Relaxed structures from a DFT study of randomly placed Ru atoms on Ta sites in TaC (Fm-3m); 12.0 per 100 lattice sites, or 24% of the Ta sites

They can include metastable forms, forms that only their symmetry keeps from distorting, and reference structures, such as a clean host or a free molecule. Many lattices were held, and may come from another functional. Learned potentials proposed many of the starting structures, and made any amorphous part.

A periodic cell (104 C, 25 Ru and 79 Ta atoms), relaxed in PBEsol with the lattice free:
208
Lattice="6.5743 -8.8321 6.618 -11.0356 -6.6481 0.0463 4.4223 -6.5841 -11.0161" pbc="T T T"
C 2.187 -8.774 -8.857
C -4.444 -15.499 -8.751
Ta -0.085 -13.217 -8.828
C -4.427 -11.014 -8.773
C -0.016 -10.985 -8.819
C -2.203 -8.785 -8.77
Ta 4.428 -8.805 -8.757
Ta 2.141 -6.583 -8.843
C 4.397 -6.602 -8.805
Ta -4.393 -13.199 -8.726
C -2.245 -13.24 -8.716
Ta -2.196 -11.047 -8.734
Ta 2.125 -10.963 -8.743
Ta -0.034 -8.791 -8.739
Ru 2.349 -8.829 -6.713
Ru -2.116 -17.72 -6.612
C 0.037 -17.634 -6.595
C -2.2 -15.486 -6.583
Ta -0.089 -15.488 -6.575
C 2.212 -15.418 -6.561
C -4.412 -13.356 -6.566
C -0.025 -13.299 -6.592
Ta 2.171 -13.227 -6.598
C 4.426 -13.21 -6.595
Ru -4.553 -11.235 -6.575
Ru 0.09 -11.195 -6.606
C -6.689 -11.042 -6.56
C 2.206 -10.983 -6.579
Ta 4.423 -10.988 -6.597
C -4.407 -8.979 -6.591
Ta -2.289 -8.822 -6.563
C 0.038 -8.845 -6.611
C 4.496 -8.82 -6.597
C 2.178 -6.633 -6.563
Ta 4.409 -6.638 -6.593
Ta 2.176 -4.406 -6.612
Ta -4.276 -15.595 -6.51
Ta -2.23 -13.149 -6.507
C 6.668 -11.067 -6.546
C -2.217 -10.987 -6.528
Ta -0.053 -6.562 -6.54
Ta 6.648 -13.183 -6.267
C 6.577 -17.684 -4.522
C -2.377 -17.617 -4.492
Ru 4.258 -13.374 -4.524
C -6.604 -8.848 -4.462
Ta -0.028 -8.828 -4.456
C 2.208 -8.761 -4.465
C 0.041 -19.844 -4.355
Ta 2.226 -19.847 -4.419
Ta -0.11 -17.621 -4.396
C 2.169 -17.638 -4.361
C -4.349 -15.433 -4.365
C 0.038 -15.439 -4.361
Ta 2.221 -15.383 -4.385
C 8.761 -15.429 -4.383
Ru 8.983 -13.37 -4.35
Ta -4.35 -13.228 -4.408
C -2.209 -13.158 -4.371
Ta -0.067 -13.239 -4.398
C 2.16 -13.214 -4.406
Ta 2.18 -11.059 -4.404
C 4.344 -11.093 -4.41
Ta -6.643 -11.046 -4.365
C -4.396 -11.049 -4.407
C -0.038 -11.032 -4.438
Ta -4.375 -8.855 -4.426
Ta 4.381 -8.809 -4.439
C -2.197 -8.715 -4.413
C -4.391 -6.668 -4.441
C -0.036 -6.628 -4.399
C 4.422 -6.609 -4.39
C 2.214 -4.358 -4.358
Ta 4.414 -17.584 -4.344
Ru -2.102 -15.418 -4.288
C 4.48 -15.427 -4.321
Ru 6.443 -10.879 -4.289
Ru 2.24 -6.517 -4.335
Ta 0.046 -4.423 -4.342
Ru 6.664 -15.682 -4.176
C 6.587 -13.16 -4.189
Ru -2.199 -10.9 -4.245
Ru -2.32 -6.468 -4.143
Ru -0.062 -2.101 -2.366
Ta -2.289 -17.638 -2.3
Ru 2.016 -13.1 -2.307
Ta 4.39 -11.15 -2.256
Ru -6.525 -8.837 -2.347
Ta -0.044 -19.872 -2.182
C -0.06 -17.63 -2.181
Ta -4.44 -15.454 -2.216
C 2.173 -15.359 -2.171
Ta -2.245 -13.273 -2.206
C -4.435 -13.243 -2.169
C 4.364 -13.212 -2.202
C 8.785 -13.203 -2.231
C 6.571 -11.092 -2.218
C -6.632 -10.99 -2.161
Ta -0.017 -11.017 -2.197
C 2.189 -10.98 -2.2
C -4.389 -8.835 -2.212
Ta -2.168 -8.84 -2.224
C -0.013 -8.831 -2.222
Ta 2.183 -8.756 -2.214
C 4.399 -8.801 -2.227
Ta -4.438 -6.667 -2.185
Ta 0.028 -6.65 -2.205
Ta 4.387 -6.583 -2.187
Ta -2.174 -4.427 -2.216
C 0.02 -4.36 -2.159
Ta 2.197 -17.649 -2.139
C -2.225 -15.469 -2.14
Ta 0.006 -15.408 -2.131
C 6.531 -15.383 -2.147
Ta 4.312 -15.257 -2.078
C -0.048 -13.223 -2.134
Ta -4.446 -11.021 -2.142
C -2.229 -11.049 -2.13
C -8.815 -8.841 -2.11
C -6.592 -6.611 -2.089
C -2.205 -6.624 -2.106
C 2.204 -6.579 -2.128
Ta 2.22 -4.312 -2.12
Ru 6.757 -13.298 -1.992
C 2.184 -13.37 -0.14
Ru -6.531 -11.248 -0.081
Ta 2.18 -11.184 -0.065
C -6.757 -8.814 -0.139
Ta -4.477 -4.421 -0.103
C -0.032 -2.192 -0.072
C -2.25 -17.676 0.016
Ta 0.021 -17.658 0.009
C -4.438 -15.478 0.043
Ru 2.127 -15.545 -0.011
C -2.311 -13.258 0.038
Ru -0.232 -13.213 0.03
Ta 6.571 -11.081 -0.045
C -4.403 -11.021 0.034
Ta -2.172 -11.048 0.044
C -0.006 -11.04 0.003
C 4.367 -10.993 -0.021
Ta -4.549 -8.816 -0.036
C -2.263 -8.841 0.016
Ta -0.003 -8.773 0.029
C 2.189 -8.83 0.007
Ta 4.379 -8.848 0.013
C -4.409 -6.616 -0.006
Ta -2.186 -6.633 0.025
C 0.005 -6.588 0.043
C -6.626 -4.417 0.045
C -2.199 -4.403 -0.004
Ta -2.232 -2.207 -0.038
Ta 0.016 -0.026 -0.006
Ta -2.247 -15.456 0.07
C -0.027 -15.398 0.064
C 4.31 -15.361 0.117
Ta -4.469 -13.228 0.063
C 6.56 -13.249 0.088
Ru -8.9 -8.85 0.068
C 4.389 -6.677 0.053
C -8.793 -6.647 0.089
Ta 2.213 -6.542 0.09
Ta 0.04 -4.378 0.053
C 2.338 -4.306 0.119
Ru 4.431 -13.086 0.161
Ru -6.54 -6.576 0.166
Ta -6.727 -8.859 2.037
Ta 2.199 -13.351 2.096
C 2.207 -11.102 2.126
C 6.595 -11.043 2.137
C 4.395 -13.269 2.213
C -2.229 -11.063 2.227
Ta 0.03 -11.137 2.211
Ta 4.401 -11.062 2.232
C -6.758 -11.027 2.165
Ta -4.51 -11.037 2.219
Ta -2.21 -8.852 2.242
C -0.014 -8.851 2.249
Ta 2.166 -8.891 2.234
C -4.487 -8.842 2.208
C 4.379 -8.847 2.245
C -2.244 -6.615 2.228
Ta 0.053 -6.579 2.233
Ru 2.071 -4.557 2.154
C -0.076 -4.399 2.235
Ta -2.25 -17.63 2.308
Ta -4.431 -15.484 2.305
C -2.208 -15.468 2.288
Ta -0.031 -15.461 2.271
C -4.464 -13.259 2.273
Ta -2.195 -13.269 2.27
C 0.029 -13.293 2.279
C 2.191 -6.677 2.294
Ta 4.325 -6.536 2.274
Ru 2.044 -10.869 4.215
C -2.282 -13.285 4.45
C 2.123 -13.211 4.362
Ta -2.164 -11.063 4.439
C 4.315 -11.061 4.416
C 0.01 -11.047 4.423
Ta 4.384 -8.873 4.429
Ta -2.163 -15.546 4.524
C -4.431 -15.448 4.496
Ta -4.5 -13.21 4.485
Ru -0.172 -13.111 4.544
Ta 0.045 -8.813 4.466
C 2.203 -8.79 4.54
C 4.375 -6.622 4.501

A periodic cell (104 C, 25 Ru and 79 Ta atoms), relaxed in PBEsol with the lattice free:
208
Lattice="-11.0463 -0.0132 -6.6602 -4.3523 8.7931 8.7873 4.3892 8.8381 -8.8137" pbc="T T T"
C -6.581 8.728 -13.333
Ru -4.246 8.765 -13.322
Ta -8.78 6.655 -11.119
Ta -6.556 8.78 -11.078
C -6.688 11.001 -11.083
C -6.603 6.613 -11.003
C -4.456 8.884 -11.042
Ta -2.341 8.854 -10.978
C -0.05 8.85 -10.983
Ru -4.615 11.217 -11.041
C -8.809 13.236 -11.016
Ta -4.404 6.615 -10.918
Ru -2.083 6.58 -8.999
C -4.363 10.901 -8.998
Ta -8.87 4.374 -8.924
C -6.663 4.378 -8.853
C -8.814 6.583 -8.87
Ta -8.866 8.805 -8.862
C -6.648 8.788 -8.894
C -8.813 11.022 -8.878
Ta -6.605 10.997 -8.896
C -6.589 13.198 -8.877
C -4.263 6.532 -8.791
Ta -6.515 6.586 -8.786
C -2.325 8.782 -8.8
Ta -0.169 8.826 -8.774
Ru -4.504 8.864 -8.767
C 2.085 8.882 -8.805
Ru -2.371 11.183 -8.764
Ta -8.753 13.231 -8.829
Ta -2.03 13.138 -6.761
Ru -8.775 15.292 -6.803
C -8.888 4.382 -6.722
C -6.657 6.584 -6.662
Ru -4.513 6.601 -6.714
C -2.318 6.578 -6.679
C -8.834 8.792 -6.655
Ta -6.562 8.75 -6.699
Ta -8.833 10.989 -6.656
C -6.592 10.98 -6.688
Ta -4.395 11.018 -6.731
C -2.154 10.961 -6.682
C -8.725 13.186 -6.663
Ru -6.435 13.171 -6.663
C -4.274 13.192 -6.691
Ta -10.982 13.375 -6.686
C -6.591 15.373 -6.65
C -10.904 15.571 -6.712
Ta -8.864 2.206 -6.568
C -6.672 2.192 -6.624
Ta -6.661 4.391 -6.607
C -4.496 4.448 -6.644
Ta -2.358 4.466 -6.629
C -11.035 6.613 -6.644
Ta -8.868 6.568 -6.605
Ta -0.104 6.585 -6.604
C 2.139 6.641 -6.635
Ta -2.354 8.696 -6.603
C -0.063 8.74 -6.599
C -4.448 8.783 -6.561
Ta 2.18 8.824 -6.648
Ru 0.073 10.838 -6.628
C 2.229 11.074 -6.612
Ru -8.701 4.424 -4.613
C -8.922 15.489 -4.558
Ta -10.967 2.104 -4.451
Ru -4.256 4.201 -4.484
C -8.754 6.552 -4.457
Ta -6.463 6.603 -4.501
C -4.289 6.675 -4.541
Ru -2.057 6.673 -4.451
Ta -8.841 8.78 -4.46
C -6.649 8.809 -4.482
Ta -11.018 10.968 -4.484
Ta -6.582 11.024 -4.525
Ta 2.158 11.036 -4.472
C -4.39 11.063 -4.499
C -11.002 13.159 -4.502
C -6.615 13.23 -4.459
C -2.161 13.218 -4.493
Ta -8.848 13.291 -4.523
Ta -4.377 13.256 -4.477
Ta -6.695 15.437 -4.504
C -4.458 2.147 -4.359
C -8.848 2.158 -4.397
Ta -6.679 2.229 -4.42
C -10.983 4.391 -4.439
C -6.522 4.41 -4.448
Ta -0.038 4.392 -4.447
C 2.192 4.439 -4.426
C -2.222 4.473 -4.406
C 0.078 6.611 -4.417
Ru -10.905 6.738 -4.366
C -11.012 8.831 -4.373
C -2.29 8.814 -4.427
Ta -0.037 8.812 -4.422
C 2.193 8.838 -4.442
C -8.795 11.024 -4.446
C 0.006 11.029 -4.427
Ta -2.181 11.052 -4.444
Ta 0.04 13.254 -4.39
C -4.397 15.417 -4.445
Ru -4.547 8.952 -4.28
Ru -11.101 15.279 -4.348
Ta -10.991 4.361 -2.376
C -8.806 4.427 -2.352
Ta -4.325 6.595 -2.368
Ru -0.084 15.501 -2.42
Ta -6.572 4.409 -2.316
C -4.418 4.409 -2.253
Ta -13.182 6.568 -2.297
Ta -8.85 6.598 -2.303
C -6.57 6.611 -2.284
Ta -0.045 6.611 -2.269
C -8.766 8.799 -2.265
Ta -6.536 8.807 -2.289
C -11.078 10.994 -2.255
Ta -4.38 11.044 -2.272
C -2.184 10.981 -2.269
Ru -2.335 13.115 -2.279
Ta -10.979 13.222 -2.298
C -8.801 13.215 -2.308
C -6.593 15.439 -2.304
C -6.702 2.207 -2.196
C -2.239 2.223 -2.175
Ta -0.006 2.232 -2.201
Ta -2.257 4.437 -2.152
C -0.022 4.409 -2.204
C -11.014 6.628 -2.236
C -2.194 6.601 -2.236
C -13.151 8.83 -2.229
C -4.381 8.823 -2.195
Ta -2.181 8.75 -2.229
C 0.004 8.828 -2.223
Ta -8.787 11.007 -2.243
C -6.606 11.022 -2.236
Ta 0.022 11.03 -2.185
C -4.467 13.227 -2.246
C -0.023 13.288 -2.23
Ta -4.413 15.423 -2.206
C -2.181 15.36 -2.221
Ta -4.453 2.231 -2.114
Ta -6.657 13.235 -2.14
Ru -10.912 8.865 -2.045
Ru -8.846 13.068 -0.209
C -6.585 4.377 -0.089
Ta -6.552 6.548 -0.079
C -13.281 6.57 -0.107
C -8.786 6.557 -0.063
C -4.32 6.63 -0.099
C -6.612 8.726 -0.058
Ta -8.834 8.782 -0.077
Ta -11.064 10.949 -0.075
C -4.329 11.044 -0.061
Ta -2.146 11.09 -0.104
C -2.145 13.275 -0.074
Ru -0.128 0.187 0.017
C -0.035 2.309 0.017
Ta -8.811 4.339 -0.048
C -2.236 4.495 0.047
Ru -4.503 4.561 -0.02
Ta -11.012 6.555 0.012
Ta -13.263 8.735 0.023
C -11.043 8.758 0.044
Ta -4.384 8.844 -0.004
Ta -0.018 8.769 -0.04
C -2.196 8.91 -0.022
Ru -6.449 10.843 0.013
C -13.222 10.945 -0.009
C -8.747 10.968 -0.027
C 0.021 11.067 -0.02
C -6.667 13.142 -0.016
Ta -4.404 13.251 -0.041
C -4.289 15.436 -0.018
Ta -2.033 15.511 -0.018
C -4.478 2.229 0.06
Ta -2.266 2.222 0.073
Ta -0.057 4.478 0.13
Ru -2.182 6.806 0.063
C -4.264 4.271 2.067
Ta -4.263 6.525 2.054
C -2.005 6.539 2.112
C -6.527 6.561 2.149
Ta -6.571 8.828 2.147
C -4.405 13.216 2.143
Ta -8.746 6.56 2.159
C -13.325 8.68 2.231
Ta -11.03 8.8 2.215
C -8.801 8.789 2.157
C -4.357 8.782 2.17
Ta -2.158 8.805 2.171
Ta -8.811 11.001 2.186
C -6.619 11.026 2.175
Ta -4.42 11.038 2.153
C -2.189 11.014 2.206
Ta -2.126 13.248 2.199
Ru -2.251 4.51 2.355
C -4.33 6.605 4.269
Ta -6.499 6.547 4.419
C -10.934 8.801 4.402
Ta -8.775 8.751 4.39
C -6.569 8.785 4.386
Ta -4.366 8.796 4.358
Ta -6.651 11.021 4.415
C -4.436 10.987 4.37
Ru -2.279 11.07 4.493
Ta -6.532 8.811 6.63
C -4.376 8.799 6.614

A periodic cell (104 C, 25 Ru and 79 Ta atoms), relaxed in PBEsol with the lattice free:
208
Lattice="0.0021 -8.829 8.8174 -4.4201 8.8319 8.8193 -13.2357 -2.2001 -2.2004" pbc="T T T"
Ta -13.201 -2.192 -2.189
C -13.21 -2.195 -0.009
C -10.986 -0.007 0.05
C -6.589 0.002 0.01
C -8.721 -2.271 0.104
Ta -10.986 -2.213 0.073
Ta -8.788 -0.03 0.064
Ta -6.768 -4.364 2.113
C -13.243 -4.427 2.24
Ta -11.007 -4.445 2.193
C -8.875 -4.361 2.174
Ta -13.294 -2.177 2.189
C -6.707 -2.168 2.214
Ta -4.44 -2.226 2.174
C -2.231 -2.202 2.205
Ta -0.034 -2.16 2.215
Ru -8.914 -2.02 2.176
C -13.219 0.018 2.226
C -4.413 -0.042 2.188
Ta -2.214 0.049 2.228
Ta -6.609 0.07 2.183
Ru -4.427 2.086 2.222
C -15.423 2.176 2.187
Ta -13.226 2.176 2.213
C -11.065 2.19 2.238
C -11.057 -2.225 2.251
Ta -10.92 -0.037 2.315
C -8.77 0.122 2.26
C -8.828 2.233 4.304
Ta -6.573 2.193 4.336
C -13.283 -6.643 4.411
Ta -6.619 -6.56 4.438
Ta -8.824 -4.471 4.406
C -11.06 -4.43 4.432
C -6.655 -4.4 4.353
Ta -4.446 -4.443 4.448
C -2.235 -4.434 4.429
Ta -11.038 -2.222 4.416
C -8.847 -2.188 4.429
Ta -6.682 -2.177 4.429
C -4.462 -2.204 4.418
Ta -2.232 -2.204 4.388
C -15.439 0 4.423
Ta -4.407 0.045 4.401
C -2.236 0.014 4.428
Ru -8.793 0.188 4.376
Ta -15.436 2.226 4.407
C -13.237 2.239 4.357
C -4.425 2.235 4.45
Ta -2.269 2.201 4.354
C -11.026 4.408 4.412
Ta -8.832 4.363 4.377
Ta -13.183 -8.842 4.483
Ta -11.078 -6.645 4.458
C -8.842 -6.636 4.47
Ta -13.295 -4.455 4.472
C -13.256 -2.2 4.456
Ta -13.237 0.036 4.499
C -10.976 -0.009 4.467
C -6.646 0.007 4.479
Ta -11.036 2.17 4.465
C -15.42 4.422 4.466
Ru -13.332 2.145 6.423
Ru -4.507 -6.786 6.508
Ru -13.079 -6.435 6.54
Ru -6.851 -4.559 6.499
Ru -11.211 -0.149 6.517
Ru -11.032 -8.951 6.583
C -13.221 -8.752 6.608
C -8.799 -8.842 6.65
C -11.008 -6.682 6.647
C -2.234 -6.67 6.617
C -6.598 -6.625 6.618
C -8.933 -4.383 6.622
C -6.639 -2.286 6.603
Ta -4.477 -2.263 6.646
C -15.445 -2.184 6.629
C -11.049 -2.203 6.62
C -2.271 -2.246 6.588
Ta -8.826 -2.106 6.596
C -8.875 0.019 6.61
C -4.453 0.031 6.602
Ta -2.213 -0.034 6.606
Ta -8.811 2.133 6.598
C -6.603 2.133 6.582
C -15.466 2.197 6.621
C -11.046 2.207 6.618
C -13.202 4.357 6.593
C -8.818 4.416 6.591
Ta -6.612 4.383 6.569
Ta -11.013 4.52 6.586
C -4.393 4.466 6.582
C -15.412 6.566 6.638
C -6.62 6.591 6.603
Ta -8.8 -6.609 6.65
C -4.524 -4.493 6.662
C -13.302 -4.384 6.684
Ta -11.081 -4.415 6.678
Ta -2.247 -4.415 6.686
Ta -13.262 -2.197 6.694
Ta -15.488 0.004 6.665
C -13.269 0.014 6.675
Ru -4.414 2.327 6.7
Ta -15.383 4.392 6.685
Ta -13.186 6.625 6.717
C -11.044 6.666 6.723
Ru -6.613 -0.081 6.77
C -6.62 -4.383 8.724
Ru -10.942 -2.344 8.668
Ru -2.175 -2.051 8.661
Ru -13.303 4.422 8.675
Ta -13.142 -8.846 8.759
Ta -4.397 -8.799 8.824
C -2.176 -8.81 8.762
Ta -11.026 -6.653 8.841
C -13.239 -6.586 8.807
C -8.781 -6.627 8.778
C -4.374 -6.562 8.795
Ta -2.28 -6.606 8.812
Ta -6.493 -6.513 8.817
C -15.451 -4.362 8.836
C -2.169 -4.38 8.805
Ru -4.436 -4.306 8.815
C -8.834 -2.199 8.818
Ta -6.623 -2.207 8.792
C -4.388 -2.175 8.81
Ru -15.551 -2.129 8.792
C -15.509 0.032 8.839
C -11.048 -0.003 8.825
Ta -8.888 -0.004 8.816
Ta -4.409 0.041 8.791
Ta -15.339 2.238 8.842
C -13.243 2.2 8.832
C -8.846 2.208 8.779
Ta -6.562 2.179 8.764
Ta -11.154 2.271 8.75
C -15.455 4.414 8.841
C -11.102 4.443 8.79
Ta -8.773 4.431 8.802
C -6.616 4.395 8.791
Ta -4.457 4.361 8.808
Ta -6.593 6.639 8.833
C -4.401 6.625 8.801
C -8.758 6.657 8.782
C -11.068 -4.443 8.861
Ta -8.865 -4.395 8.858
Ta -13.322 -4.285 8.946
C -13.197 -2.172 8.906
Ta -13.183 -0.063 8.918
C -6.63 -0.002 8.86
C -4.401 2.182 8.914
Ru -10.832 6.525 8.969
Ru -9.011 -6.448 10.819
Ta -2.194 -4.381 10.914
C -15.372 -2.336 10.938
Ru -8.591 -2.026 10.925
C -6.665 -6.61 10.984
C -2.191 -6.584 10.993
Ta -6.623 -4.44 11.025
C -4.398 -4.445 10.988
Ta -10.969 -4.321 11.04
C -8.811 -4.287 11.02
C -6.509 -2.226 10.994
Ta -4.329 -2.167 10.997
Ta -15.408 -0.03 10.96
C -13.242 0.038 11.036
C -8.858 0.049 11.018
Ta -6.665 -0.023 10.99
C -4.425 0.091 11.026
C -15.427 2.179 11.047
C -11.039 2.226 11.017
C -6.703 2.196 11.008
Ta -8.922 2.256 10.961
C -8.87 4.437 11.027
Ta -6.607 4.378 11.013
C -4.402 4.459 11.02
Ru -15.564 -4.52 11.147
C -13.277 -4.375 11.065
Ru -13.303 -2.184 11.127
C -10.951 -2.227 11.057
Ta -11.052 -0.179 11.081
Ru -13.113 2.294 11.172
Ru -4.606 2.362 11.209
C -8.798 -2.211 13.144
Ta -13.224 -4.367 13.214
C -6.596 -4.42 13.203
Ta -4.368 -4.412 13.193
Ta -15.359 -2.207 13.194
Ta -6.653 -2.197 13.199
C -4.449 -2.185 13.197
C -15.424 -0.019 13.219
Ta -13.224 -0.004 13.195
C -11.029 -0.018 13.244
Ta -8.847 0.017 13.229
C -6.609 0.003 13.182
Ta -4.376 0.016 13.215
C -8.838 2.203 13.205
Ta -4.474 4.372 13.179
C -13.152 -2.187 13.287
Ta -6.629 2.192 13.27
C -4.398 2.183 13.288
Ru -10.862 -2.251 13.35
Ru -6.463 -0.094 15.317
Ta -8.863 -2.208 15.419
Ta -4.392 -2.149 15.403
Ta -10.986 -0.019 15.434
C -8.719 -0.029 15.431
C -4.312 0.01 15.441
